Relaxed structures from a DFT study of interstitial Cu at the I2 stacking fault on (0001) in ZnO (P63mc)

They can include metastable forms and reference structures, such as a clean host or a free molecule. Learned potentials proposed many of the starting structures, and made any amorphous part.

A guest at one site (CuO120Zn120, charge +1), relaxed in r2SCAN:
241
Lattice="9.7068 -5.6042 0 0 11.2085 0 -1.6178 -0.934 26.0828" pbc="T T T"
O 4.85 -2.809 1.958
O 8.089 -2.805 1.966
O -0.002 -0.004 1.964
O 3.238 -0.003 1.964
O 6.472 -0.006 1.955
O 1.618 2.798 1.973
O 4.853 2.799 1.965
O 8.093 2.795 1.957
O 0.003 5.6 1.962
O 3.233 5.6 1.962
O 6.47 5.598 1.954
O 1.618 8.397 1.959
Zn 6.468 -3.744 2.567
Zn 1.618 -0.943 2.563
Zn 4.858 -0.942 2.57
Zn 8.09 -0.934 2.573
Zn -0.002 1.863 2.58
Zn 3.238 1.863 2.58
Zn 6.475 1.861 2.567
Zn 1.618 4.669 2.582
Zn 4.853 4.67 2.573
Zn 8.084 4.662 2.57
Zn 0.001 7.467 2.58
Zn 3.235 7.466 2.58
O 6.465 -3.745 4.547
O 1.618 -0.945 4.544
O 6.478 1.86 4.547
O 4.864 -0.943 4.552
O 8.091 -0.927 4.556
O -0.005 1.862 4.57
O 3.242 1.862 4.57
O 1.618 4.671 4.568
O 4.852 4.678 4.556
O 8.079 4.661 4.552
O 0.001 7.467 4.562
O 3.235 7.467 4.562
Zn 8.071 -2.796 5.141
Zn -0.002 -0.022 5.145
Zn 3.239 -0.022 5.145
Zn 4.872 2.809 5.141
Zn 4.855 -2.809 5.169
Zn 6.471 -0.001 5.175
Zn 1.618 2.801 5.154
Zn 8.088 2.796 5.169
Zn -0.001 5.603 5.181
Zn 3.238 5.603 5.181
Zn 6.473 5.604 5.175
Zn 1.618 8.401 5.17
O 8.052 -2.781 7.129
O -0.003 -0.029 7.132
O 3.239 -0.029 7.132
O 4.891 2.823 7.129
O 4.855 -2.809 7.152
O 6.466 0.005 7.161
O 1.618 2.791 7.157
O 8.088 2.795 7.152
O 0 5.601 7.172
O 3.236 5.601 7.172
O 6.477 5.609 7.161
O 1.618 8.404 7.156
Zn -0.066 1.852 7.649
Zn 3.303 1.852 7.649
Zn 6.462 -3.738 7.784
Zn 1.618 -0.94 7.769
Zn 4.859 -0.946 7.77
Zn 8.081 -0.928 7.772
Zn 6.481 1.866 7.784
Zn 1.618 4.658 7.759
Zn 4.862 4.676 7.772
Zn 8.085 4.658 7.77
Zn 0 7.479 7.763
Zn 3.236 7.479 7.763
O -0.188 1.736 9.681
Cu 1.618 1.692 9.678
O 3.424 1.736 9.681
O 6.473 -3.75 9.769
O 4.905 -0.974 9.754
O 1.618 -0.93 9.767
O 8.095 -0.939 9.765
O 6.471 1.854 9.769
O 8.039 4.63 9.754
O 4.848 4.665 9.765
O 1.618 4.917 9.751
O -0.017 7.543 9.751
O 3.253 7.543 9.751
Zn 4.888 -2.81 10.418
Zn 8.056 -2.787 10.421
Zn 6.474 -0.001 10.404
Zn 4.887 2.817 10.422
Zn 8.056 2.795 10.418
Zn 6.47 5.603 10.404
Zn -0.106 5.729 10.392
Zn 3.343 5.729 10.392
Zn 1.618 8.408 10.402
Zn -0.075 -0.126 10.45
Zn 3.311 -0.126 10.45
Zn 1.618 3.564 10.97
O 4.846 -2.821 12.396
O 8.082 -2.812 12.4
O -0.004 -0.018 12.407
O 3.24 -0.018 12.407
O 6.474 -0.014 12.386
O 4.861 2.792 12.4
O 8.097 2.783 12.396
O 0.004 5.57 12.376
O 3.232 5.57 12.376
O 6.47 5.591 12.386
O 1.618 8.385 12.384
O 1.618 2.861 12.655
Zn 8.08 -4.685 13.046
Zn 6.45 -1.875 13.044
Zn 1.618 0.901 13.042
Zn 4.863 0.919 13.046
Zn 8.083 0.921 13.045
Zn 6.493 3.729 13.044
Zn 1.618 6.524 13.038
Zn 4.861 6.526 13.045
Zn 3.229 -1.895 13.052
Zn 0.007 9.313 13.052
Zn -0.12 3.763 13.184
Zn 3.356 3.763 13.184
O 8.09 -4.677 15.015
O 3.232 -1.884 15.018
O 6.465 -1.874 15.014
O 1.618 0.921 15.018
O 4.852 0.928 15.015
O 8.088 0.924 15.012
O 6.478 3.73 15.014
O 1.618 6.519 15.005
O 4.855 6.528 15.012
O 0.004 9.325 15.018
O -0.024 3.739 15.11
O 3.26 3.739 15.111
Zn 6.473 -3.74 15.662
Zn 1.618 -0.947 15.666
Zn 4.845 -0.942 15.662
Zn 8.05 -0.924 15.708
Zn 0.003 1.843 15.683
Zn 3.233 1.843 15.683
Zn 6.47 1.864 15.662
Zn 1.618 4.668 15.697
Zn 4.893 4.68 15.708
Zn 8.098 4.662 15.662
Zn 0.002 7.457 15.662
Zn 3.234 7.457 15.663
O 6.471 -3.743 17.627
O 1.618 -0.943 17.63
O 4.851 -0.942 17.627
O 0 1.855 17.644
O 3.236 1.855 17.645
O 6.472 1.861 17.627
O 8.091 4.662 17.627
O 0.001 7.462 17.627
O 3.235 7.462 17.627
O 8.078 -0.937 17.661
O 1.618 4.664 17.656
O 4.864 4.667 17.661
Zn 8.085 -4.681 18.275
Zn 3.235 -1.877 18.269
Zn 6.461 -1.88 18.282
Zn 1.618 0.921 18.282
Zn 4.858 0.924 18.275
Zn 8.089 0.935 18.282
Zn -0.004 3.726 18.276
Zn 3.24 3.726 18.277
Zn 6.482 3.724 18.283
Zn 1.618 6.535 18.281
Zn 4.853 6.54 18.282
Zn 0.001 9.331 18.269
O 8.088 -4.679 20.241
O 3.235 -1.875 20.237
O 6.468 -1.877 20.246
O 1.618 0.925 20.246
O 4.855 0.926 20.241
O 8.09 0.93 20.246
O -0.001 3.728 20.244
O 3.238 3.728 20.245
O 6.475 3.728 20.247
O 1.618 6.534 20.245
O 4.854 6.534 20.246
O 0.001 9.333 20.236
Zn 6.473 -3.744 20.88
Zn 1.618 -0.944 20.875
Zn 4.851 -0.941 20.877
Zn 8.088 -0.941 20.873
Zn -0.001 1.86 20.876
Zn 3.237 1.86 20.875
Zn 6.47 1.86 20.879
Zn 1.618 4.662 20.872
Zn 4.855 4.664 20.874
Zn 8.093 4.663 20.878
Zn 0.001 7.468 20.878
Zn 3.236 7.467 20.878
O 6.473 -3.744 22.849
O 1.617 -0.941 22.846
O 4.853 -0.941 22.847
O 8.089 -0.941 22.844
O 0 1.861 22.846
O 3.235 1.86 22.845
O 6.471 1.861 22.848
O 1.617 4.663 22.843
O 4.854 4.664 22.845
O 8.091 4.664 22.847
O 0 7.467 22.847
O 3.236 7.466 22.847
Zn 8.091 -4.677 23.477
Zn 3.235 -1.874 23.472
Zn 6.472 -1.874 23.472
Zn 1.617 0.928 23.473
Zn 4.852 0.928 23.473
Zn 8.09 0.926 23.47
Zn 0 3.729 23.472
Zn 3.235 3.729 23.469
Zn 6.472 3.73 23.47
Zn 1.618 6.53 23.469
Zn 4.854 6.532 23.472
Zn 0.001 9.334 23.476
O 3.234 -1.874 25.446
O 6.473 -1.874 25.446
O 1.617 0.929 25.449
O 4.852 0.929 25.447
O 8.09 0.927 25.444
O 0 3.728 25.447
O 3.234 3.73 25.444
O 6.473 3.73 25.445
O 1.618 6.531 25.443
O 4.855 6.534 25.446
O 8.09 -4.675 25.451
O 0 9.335 25.451
Zn 6.472 -3.741 26.069
Zn 1.619 -0.939 26.067
Zn 4.854 -0.94 26.061
Zn 0.001 1.863 26.074
Zn 3.235 1.863 26.068
Zn 6.473 1.862 26.062
Zn -1.616 4.664 26.067
Zn 1.617 4.664 26.066
Zn 4.853 4.664 26.06
Zn 8.088 4.665 26.067
Zn 0 7.464 26.064
Zn 3.234 7.465 26.063

A guest at one site (CuO120Zn120, charge +1), relaxed in r2SCAN:
241
Lattice="9.7068 -5.6042 0 0 11.2085 0 -1.6178 -0.934 26.0828" pbc="T T T"
Zn 3.237 -0.004 0
Zn 6.471 -0.005 -0.002
Zn 1.62 2.796 0
Zn 4.854 2.796 -0.001
Zn 3.237 5.597 -0.003
O 4.853 -2.808 1.966
O 8.09 -2.811 1.971
O 0.002 -0.006 1.971
O 3.237 -0.003 1.974
O 6.471 -0.006 1.972
O 1.62 2.796 1.975
O 4.854 2.796 1.975
O 8.089 2.794 1.97
O 0.004 5.597 1.969
O 3.237 5.597 1.973
O 6.469 5.597 1.967
O 1.62 8.4 1.968
Zn 6.469 -3.743 2.585
Zn 1.619 -0.942 2.588
Zn 4.853 -0.943 2.588
Zn 8.092 -0.94 2.582
Zn 0.002 1.861 2.592
Zn 3.237 1.863 2.598
Zn 6.472 1.862 2.593
Zn 1.619 4.664 2.595
Zn 4.854 4.664 2.594
Zn 8.088 4.664 2.582
Zn 0.003 7.465 2.585
Zn 3.237 7.467 2.589
O 6.467 -3.743 4.563
O 1.621 -0.943 4.566
O 4.853 -0.944 4.566
O 8.094 -0.94 4.56
O 0.001 1.861 4.573
O 3.237 1.864 4.58
O 6.472 1.861 4.574
O 1.619 4.663 4.575
O 4.855 4.663 4.575
O 8.086 4.665 4.559
O 0.006 7.465 4.563
O 3.237 7.467 4.568
Zn 4.854 -2.81 5.187
Zn 8.083 -2.807 5.17
Zn 0 -0.014 5.171
Zn 3.237 -0.01 5.181
Zn 6.474 -0.014 5.171
Zn 1.617 2.797 5.189
Zn 4.857 2.797 5.189
Zn 8.098 2.798 5.17
Zn -0.002 5.601 5.182
Zn 3.237 5.602 5.18
Zn 6.475 5.601 5.182
Zn 1.62 8.399 5.187
O 4.853 -2.808 7.17
O 8.074 -2.806 7.15
O -0.003 -0.023 7.151
O 3.237 -0.008 7.165
O 6.476 -0.023 7.151
O 1.612 2.797 7.181
O 4.862 2.797 7.181
O 8.106 2.799 7.15
O -0.004 5.603 7.166
O 3.237 5.604 7.165
O 6.478 5.602 7.166
O 1.621 8.4 7.17
Zn -0.026 1.845 7.73
Zn 6.5 1.845 7.73
Zn 6.468 -3.74 7.786
Zn 1.617 -0.939 7.776
Zn 4.857 -0.939 7.776
Zn 8.093 -0.947 7.781
Zn 3.237 1.857 7.761
Zn 1.617 4.679 7.763
Zn 4.857 4.679 7.763
Zn 8.087 4.657 7.781
Zn 0.005 7.468 7.786
Zn 3.237 7.471 7.785
O -0.058 1.827 9.711
O 6.532 1.827 9.711
O 6.457 -3.742 9.773
O 8.107 -0.956 9.766
O 1.615 -0.926 9.762
O 4.859 -0.926 9.762
O 3.237 1.869 9.766
O 8.074 4.648 9.766
O 1.62 4.678 9.759
O 4.854 4.678 9.759
O 0.017 7.467 9.773
O 3.237 7.471 9.771
Zn 1.53 2.794 10.234
Zn 4.944 2.794 10.234
Zn 4.848 -2.792 10.377
Zn 8.075 -2.817 10.393
Zn -0.016 -0.019 10.379
Zn 3.237 -0.015 10.378
Zn 6.49 -0.019 10.379
Zn 8.106 2.787 10.393
Zn -0.002 5.603 10.386
Zn 3.237 5.597 10.376
Zn 6.476 5.603 10.386
Zn 1.626 8.417 10.377
Cu 3.237 2.628 12.224
O 1.428 2.66 12.272
O 5.046 2.66 12.272
O 8.092 -2.822 12.382
O 4.87 -2.729 12.369
O -0.056 -0.04 12.366
O 3.237 0.011 12.382
O 6.53 -0.041 12.366
O 8.088 2.782 12.382
O 0.014 5.599 12.383
O 6.459 5.599 12.383
O 3.237 5.851 12.369
O 1.603 8.479 12.369
Zn 8.082 -4.675 13.025
Zn 3.237 -1.86 13.025
Zn 6.509 -1.877 13.032
Zn 8.099 0.929 13.025
Zn -0.027 3.745 13.028
Zn 6.5 3.745 13.028
Zn 1.519 6.665 13.018
Zn 4.955 6.665 13.018
Zn -0.036 9.332 13.032
Zn 1.539 0.809 13.061
Zn 4.935 0.809 13.061
Zn 3.237 4.455 13.55
O 8.085 -4.681 15.006
O 3.237 -1.883 15.005
O 6.467 -1.881 15.01
O 1.612 0.922 15.017
O 4.861 0.922 15.017
O 8.095 0.923 15.006
O -0.002 3.728 15.006
O 6.475 3.728 15.006
O 1.622 6.514 14.998
O 4.851 6.514 14.998
O 0.006 9.327 15.01
O 3.237 3.797 15.261
Zn 3.237 1.839 15.649
Zn 6.477 -3.741 15.662
Zn 1.623 -0.955 15.665
Zn 4.85 -0.955 15.665
Zn 8.074 -0.942 15.656
Zn -0.009 1.858 15.66
Zn 6.483 1.858 15.661
Zn 8.106 4.662 15.656
Zn -0.004 7.467 15.662
Zn 3.237 7.464 15.66
Zn 1.504 4.702 15.787
Zn 4.969 4.702 15.787
O 6.469 -3.743 17.625
O 1.62 -0.941 17.627
O 4.853 -0.941 17.627
O 8.088 -0.943 17.622
O -0.003 1.862 17.625
O 3.237 1.861 17.619
O 6.476 1.862 17.625
O 8.091 4.662 17.622
O 0.004 7.465 17.625
O 3.237 7.464 17.624
O 1.595 4.674 17.712
O 4.878 4.674 17.712
Zn 8.087 -4.681 18.272
Zn 3.237 -1.873 18.273
Zn 6.47 -1.873 18.272
Zn 1.619 0.929 18.268
Zn 4.854 0.929 18.269
Zn 8.093 0.924 18.272
Zn -0.028 3.714 18.308
Zn 3.237 3.722 18.278
Zn 6.501 3.714 18.309
Zn 1.619 6.558 18.308
Zn 4.854 6.558 18.308
Zn 0.003 9.336 18.272
O 8.09 -4.677 20.236
O 3.237 -1.874 20.237
O 6.472 -1.874 20.236
O 1.619 0.928 20.234
O 4.855 0.928 20.234
O 8.091 0.927 20.237
O 3.237 3.728 20.246
O 0.001 9.335 20.236
O -0.007 3.726 20.264
O 6.48 3.726 20.264
O 1.619 6.541 20.264
O 4.854 6.541 20.264
Zn 6.48 -3.738 20.888
Zn 1.619 -0.939 20.876
Zn 4.854 -0.939 20.877
Zn 8.084 -0.937 20.889
Zn 0.002 1.854 20.886
Zn 3.237 1.86 20.879
Zn 6.471 1.854 20.886
Zn 1.619 4.663 20.88
Zn 4.854 4.663 20.881
Zn 8.097 4.668 20.889
Zn -0.006 7.471 20.888
Zn 3.237 7.475 20.898
O 1.619 -0.939 22.844
O 4.854 -0.94 22.844
O 3.236 1.86 22.846
O 1.618 4.663 22.849
O 6.475 -3.741 22.853
O 8.088 -0.939 22.854
O 0.001 1.859 22.852
O 6.471 1.859 22.852
O 4.854 4.663 22.85
O 8.092 4.666 22.854
O -0.002 7.468 22.853
O 3.236 7.469 22.861
Zn 8.091 -4.676 23.488
Zn 3.236 -1.869 23.484
Zn 6.469 -1.873 23.485
Zn 1.62 0.927 23.483
Zn 4.852 0.927 23.482
Zn 8.089 0.928 23.487
Zn 0.001 3.729 23.48
Zn 3.236 3.729 23.48
Zn 6.472 3.729 23.48
Zn 1.617 6.53 23.482
Zn 4.856 6.531 23.481
Zn 0.004 9.336 23.485
O 8.091 -4.676 25.457
O 3.236 -1.872 25.454
O 6.471 -1.874 25.455
O 1.619 0.928 25.454
O 4.853 0.928 25.453
O 8.09 0.928 25.456
O 0.002 3.728 25.452
O 3.235 3.728 25.451
O 6.473 3.729 25.452
O 1.618 6.53 25.453
O 4.855 6.532 25.453
O 0.003 9.335 25.454
Zn 6.472 -3.743 26.079
Zn 6.471 1.861 26.078
Zn -1.615 4.663 26.077
Zn 4.853 4.663 26.075
Zn 0.002 7.466 26.077
Zn 3.236 7.466 26.074
Zn -1.617 10.268 26.079

A guest at one site (CuO120Zn120, charge +1), relaxed in r2SCAN:
241
Lattice="9.7068 -5.6042 0 0 11.2085 0 -1.6178 -0.934 26.0828" pbc="T T T"
Zn 4.851 -2.802 0.008
Zn 8.085 -2.807 0.007
Zn 3.233 -0.002 0.006
Zn 6.464 -0.001 0.008
Zn 9.704 -0.001 0.005
Zn 1.614 2.799 0.004
Zn 4.849 2.798 0.008
Zn 8.082 2.8 0.007
Zn 3.232 5.601 0.003
Zn 6.468 5.601 0.01
Zn 9.703 5.601 0.005
Zn 1.614 8.406 0.01
O 4.855 -2.805 1.979
O 8.09 -2.807 1.978
O 0.001 -0.005 1.977
O 3.237 -0.004 1.978
O 6.471 -0.003 1.979
O 1.619 2.798 1.976
O 4.853 2.798 1.978
O 8.089 2.799 1.977
O 0.002 5.601 1.977
O 3.237 5.6 1.975
O 6.473 5.599 1.98
O 1.618 8.404 1.98
Zn 6.473 -3.741 2.603
Zn 1.619 -0.937 2.605
Zn 4.854 -0.938 2.605
Zn 8.091 -0.938 2.599
Zn 0.002 1.864 2.602
Zn 3.236 1.864 2.603
Zn 6.472 1.865 2.602
Zn 1.619 4.666 2.601
Zn 4.854 4.666 2.602
Zn 8.091 4.666 2.605
Zn 0 7.469 2.602
Zn 3.236 7.467 2.599
O 6.479 -3.743 4.578
O 1.624 -0.94 4.581
O 4.86 -0.94 4.58
O 8.097 -0.94 4.575
O 0.006 1.863 4.578
O 3.241 1.862 4.579
O 6.478 1.865 4.576
O 1.624 4.665 4.576
O 4.859 4.665 4.578
O 8.095 4.664 4.581
O 0.005 7.468 4.577
O 3.24 7.466 4.574
Zn 4.859 -2.811 5.19
Zn 8.095 -2.806 5.196
Zn 0.006 -0.005 5.196
Zn 3.242 -0.005 5.198
Zn 6.481 -0.003 5.19
Zn 1.623 2.798 5.196
Zn 4.86 2.797 5.195
Zn 8.095 2.796 5.201
Zn 0.007 5.6 5.195
Zn 3.241 5.6 5.196
Zn 6.476 5.598 5.198
Zn 1.624 8.399 5.197
O 4.864 -2.818 7.169
O 8.099 -2.806 7.177
O 0.01 -0.006 7.177
O 3.25 -0.009 7.18
O 6.489 -0.001 7.168
O 1.627 2.799 7.177
O 4.865 2.794 7.174
O 8.1 2.793 7.18
O 0.012 5.602 7.173
O 3.246 5.6 7.175
O 6.478 5.594 7.179
O 1.629 8.396 7.176
Zn 6.483 -3.745 7.786
Zn 1.627 -0.945 7.78
Zn 4.879 -0.948 7.765
Zn 8.103 -0.935 7.787
Zn 0.01 1.863 7.786
Zn 3.247 1.864 7.782
Zn 6.48 1.861 7.797
Zn 1.627 4.67 7.786
Zn 4.858 4.66 7.789
Zn 8.098 4.661 7.785
Zn 0.011 7.466 7.797
Zn 3.247 7.465 7.796
O 4.905 -0.962 9.744
O 6.495 -3.752 9.771
O 1.634 -0.944 9.766
O 8.112 -0.933 9.77
O 0.015 1.861 9.774
O 3.245 1.859 9.767
O 6.479 1.862 9.781
O 1.629 4.674 9.769
O 4.851 4.653 9.772
O 8.101 4.663 9.77
O 0.015 7.472 9.782
O 3.254 7.468 9.781
Zn 3.285 -0.029 10.311
Zn 4.879 -2.816 10.389
Zn 8.104 -2.797 10.367
Zn 0.014 -0.013 10.362
Zn 6.493 -0.007 10.392
Zn 1.632 2.81 10.362
Zn 4.859 2.789 10.399
Zn 8.099 2.796 10.387
Zn 0.016 5.605 10.397
Zn 3.244 5.6 10.396
Zn 6.47 5.584 10.359
Zn 1.636 8.4 10.395
O 3.341 -0.06 12.292
O 4.893 -2.827 12.379
O 8.103 -2.794 12.369
O 0.02 -0.002 12.379
O 6.509 -0.008 12.384
O 1.632 2.806 12.365
O 4.853 2.788 12.392
O 8.099 2.81 12.379
O 0.017 5.597 12.388
O 3.236 5.595 12.388
O 6.458 5.576 12.357
O 1.638 8.404 12.39
Zn 1.762 0.919 12.804
Zn 8.039 -4.66 12.877
Zn 3.274 -1.892 12.996
Zn 6.485 -1.866 13.005
Zn 4.891 0.918 13.007
Zn 8.115 0.942 12.992
Zn 0.015 3.724 12.999
Zn 3.246 3.735 13.013
Zn 6.474 3.718 13.003
Zn 1.626 6.536 13.011
Zn 4.853 6.521 12.998
Zn 0.016 9.317 12.995
Cu 0.119 0.66 14.759
O 1.924 0.687 14.814
O 8.009 -4.69 14.982
O 3.322 -1.961 14.981
O 6.491 -1.869 15.004
O 4.879 0.921 14.993
O 8.076 1.028 14.981
O 3.202 3.723 15.006
O 6.442 3.739 14.992
O -0.062 3.911 14.99
O 4.856 6.493 14.987
O 1.616 6.552 15.002
O 0.005 9.356 15.006
Zn 6.376 -3.715 15.648
Zn 4.859 -0.932 15.635
Zn 7.991 -0.775 15.64
Zn 3.255 1.859 15.626
Zn 6.443 1.891 15.647
Zn 4.825 4.643 15.646
Zn 3.254 7.412 15.649
Zn 0.009 7.479 15.645
Zn 1.739 -1.105 15.691
Zn 8.032 4.588 15.7
Zn 1.631 4.706 15.654
Zn -0.412 2.415 16.046
O 6.465 -3.737 17.612
O 1.616 -0.946 17.632
O 4.847 -0.937 17.61
O 8.082 -0.932 17.613
O 3.202 1.863 17.596
O 6.45 1.866 17.619
O 1.599 4.675 17.628
O 4.835 4.663 17.619
O 8.068 4.66 17.647
O -0.011 7.472 17.618
O 3.233 7.468 17.621
O -0.07 1.931 17.812
Zn 8.019 -4.712 18.343
Zn 3.247 -1.878 18.281
Zn 6.459 -1.864 18.272
Zn 1.6 0.928 18.254
Zn 4.826 0.931 18.254
Zn 8.07 0.952 18.272
Zn 3.217 3.727 18.263
Zn 6.438 3.722 18.285
Zn 4.841 6.527 18.272
Zn 1.613 6.553 18.27
Zn -0.008 9.333 18.279
Zn -0.003 3.859 18.409
O 3.226 -1.868 20.239
O 6.461 -1.868 20.235
O 1.6 0.934 20.223
O 4.835 0.934 20.221
O 8.074 0.935 20.234
O 3.221 3.735 20.23
O 6.456 3.733 20.244
O 1.608 6.54 20.235
O 4.843 6.538 20.234
O -0.012 9.338 20.24
O 8.063 -4.679 20.287
O -0.012 3.762 20.33
Zn 6.446 -3.729 20.903
Zn 1.606 -0.932 20.878
Zn 4.841 -0.929 20.879
Zn 8.051 -0.917 20.919
Zn -0.011 1.863 20.889
Zn 3.217 1.865 20.875
Zn 6.45 1.863 20.88
Zn 1.634 4.687 20.917
Zn 4.839 4.669 20.882
Zn 8.076 4.652 20.902
Zn -0.012 7.469 20.884
Zn 3.226 7.473 20.883
O 1.61 -0.934 22.843
O 4.845 -0.934 22.843
O 3.226 1.866 22.84
O 6.46 1.866 22.844
O 4.844 4.669 22.846
O -0.008 7.471 22.848
O 3.227 7.472 22.847
O 6.458 -3.734 22.863
O 8.072 -0.93 22.875
O -0.008 1.865 22.855
O 1.617 4.674 22.873
O 8.08 4.664 22.862
Zn 8.08 -4.672 23.489
Zn 3.227 -1.868 23.484
Zn 6.454 -1.868 23.502
Zn 1.61 0.932 23.488
Zn 4.842 0.933 23.486
Zn 8.079 0.943 23.496
Zn -0.009 3.735 23.487
Zn 3.233 3.729 23.495
Zn 6.459 3.732 23.49
Zn 1.61 6.545 23.497
Zn 4.84 6.534 23.493
Zn -0.004 9.339 23.49
O 8.085 -4.673 25.458
O 3.232 -1.87 25.452
O 6.465 -1.87 25.466
O 1.615 0.931 25.455
O 4.849 0.932 25.453
O 8.085 0.935 25.462
O -0.004 3.734 25.457
O 3.234 3.731 25.46
O 6.466 3.733 25.457
O 1.614 6.539 25.462
O 4.848 6.534 25.459
O -0.002 9.338 25.457
